Relaxed crystal structures

GeSe (Fm-3m), relaxed in HSEsol:
{"group": "Fm-3m", "cell": {"a": 5.553}, "sites": [["Ge", "4a", 0, 0, 0], ["Se", "4b", 0.5, 0.5, 0.5]]}

GeTe (Fm-3m), relaxed in HSE06:
{"group": "Fm-3m", "cell": {"a": 5.955}, "sites": [["Ge", "4a", 0, 0, 0], ["Te", "4b", 0.5, 0.5, 0.5]]}
